Relaxed point defects in RbPd5Sb3 (Cmcm)

Each is one defect in a periodic cell, named by the atoms that it adds and removes. Nearby atoms may have rearranged, and its site needn't be the most stable one. Unless it was free, the lattice is the bulk crystal's, which may come from another functional.

One interstitial C atom (CPd20Rb4Sb12), relaxed in r2SCAN with the lattice free:
37
Lattice="-2.1117 -7.0181 0.0156 4.2274 -0.0311 13.5232 -16.9231 0.0687 -27.0421" pbc="T T T"
Pd -14.788 -0.519 -22.207
Pd -14.787 -6.869 -20.104
Pd -14.829 -4.159 -19.723
Sb -14.821 -1.523 -19.745
C -14.771 -5.675 -18.399
Rb -12.747 -2.274 -16.885
Sb -14.776 -5.411 -16.226
Pd -12.498 -6.393 -15.434
Pd -10.589 -4.251 -14.427
Sb -10.574 -1.655 -14.014
Pd -14.788 -6.864 -13.63
Pd -10.578 -6.927 -13.403
Sb -12.635 -5.212 -12.942
Pd -12.671 -2.554 -12.589
Pd -10.604 -0.586 -11.567
Rb -10.586 -4.526 -10.082
Sb -8.465 -1.383 -10.129
Pd -6.356 -0.588 -8.667
Pd -8.461 -2.539 -7.658
Sb -8.353 -5.191 -7.355
Pd -6.342 -6.896 -6.603
Sb -6.32 -1.605 -6.213
Pd -6.352 -4.178 -5.875
Pd -8.556 -6.267 -4.761
Sb -6.345 -5.377 -3.452
Rb -4.156 -2.356 -3.348
Pd -4.392 -6.351 -1.918
Pd -2.132 -4.109 -0.412
Sb -2.115 -1.553 -0.422
Sb -4.309 -5.231 0.593
Pd -4.268 -2.613 0.97
Pd -2.09 -0.513 2.01
Rb -2.119 -4.548 3.332
Sb 0.004 -1.432 3.398
Pd 0.007 -2.569 5.856
Sb -0.127 -5.214 6.149
Pd 0.13 -6.199 8.733
